Relaxed surfaces of ZnS (P63mc)

Miller indices refer to the conventional cell with roughly a = 3.8 Å, c = 6.3 Å. A slab's termination, or an adsorbate's site, needn't be the most stable one. Unless it was free, the lattice is the bulk crystal's, which may come from another functional.

A (11-20) slab with CO added as an adsorbate (COS10Zn10), relaxed in r2SCAN with the first 12 atoms held:
22
Lattice="6.2437 0 0 0 6.5935 0 0 0 21.5535" pbc="T T F"
S 5.443 2.117 5.612
S 2.321 4.477 5.612
Zn 3.309 2.537 6.147
Zn 0.187 4.056 6.147
S 2.287 1.1 7.616
Zn 6.172 1.117 7.559
Zn 3.051 5.477 7.559
S 5.409 5.494 7.616
Zn 3.072 2.186 9.527
S 5.421 2.186 9.527
S 2.299 4.407 9.527
Zn 6.194 4.407 9.527
S 2.298 1.1 11.429
S 5.407 5.495 11.438
Zn 6.185 1.114 11.485
Zn 3.051 5.467 11.486
Zn 0.192 4.061 12.891
Zn 3.222 2.387 13.129
S 2.327 4.473 13.438
S 5.47 2.116 13.451
C 2.433 1.366 14.925
O 2.136 0.987 15.94
